Relaxed crystal structures

Na5LiO2S (P4/mmm), relaxed in r2SCANh:
{"group": "P4/mmm", "cell": {"a": 4.439, "c": 8.303}, "sites": [["Na", "1a", 0, 0, 0], ["Na", "4i", 0, 0.5, 0.2291], ["Li", "1b", 0, 0, 0.5], ["O", "2g", 0, 0, 0.2871], ["S", "1c", 0.5, 0.5, 0]]}

NaLiS (P4/nmm), relaxed in r2SCANh:
{"group": "P4/nmm", "origin": 2, "cell": {"a": 4.01, "c": 6.485}, "sites": [["Li", "2a", 0.75, 0.25, 0], ["Na", "2c", 0.25, 0.25, 0.6494], ["S", "2c", 0.25, 0.25, 0.2168]]}

Na2S (Fm-3m), relaxed in r2SCANh:
{"group": "Fm-3m", "cell": {"a": 6.509}, "sites": [["Na", "8c", 0.25, 0.25, 0.25], ["S", "4a", 0, 0, 0]]}

NaLiSe (Pnma), relaxed in r2SCANh:
{"group": "Pnma", "cell": {"a": 7.138, "b": 4.241, "c": 7.699}, "sites": [["Na", "4c", 0.0147, 0.25, 0.6834], ["Li", "4c", 0.1428, 0.25, 0.0716], ["Se", "4c", 0.2779, 0.25, 0.3931]]}

NaLiO (P4/nmm), relaxed in r2SCANh:
{"group": "P4/nmm", "origin": 2, "cell": {"a": 3.336, "c": 5.287}, "sites": [["Li", "2a", 0.75, 0.25, 0], ["Na", "2c", 0.25, 0.25, 0.6442], ["O", "2c", 0.25, 0.25, 0.2003]]}

NaLiO (I4/mmm), relaxed in r2SCANh:
{"group": "I4/mmm", "cell": {"a": 8.908, "c": 4.492}, "sites": [["Li", "8h", 0.1505, 0.1505, 0], ["O", "8i", 0.281, 0, 0], ["Na", "8j", 0.1571, 0.5, 0]]}

Na3Li3OS2 (I-4m2), relaxed in r2SCANh:
{"group": "I-4m2", "cell": {"a": 3.976, "c": 18.505}, "sites": [["O", "2a", 0, 0, 0], ["Li", "4f", 0, 0.5, -0.0014], ["Na", "4e", 0, 0, 0.1208], ["S", "4e", 0, 0, 0.3413], ["Li", "2c", 0, 0.5, 0.25], ["Na", "2d", 0, 0.5, 0.75]]}
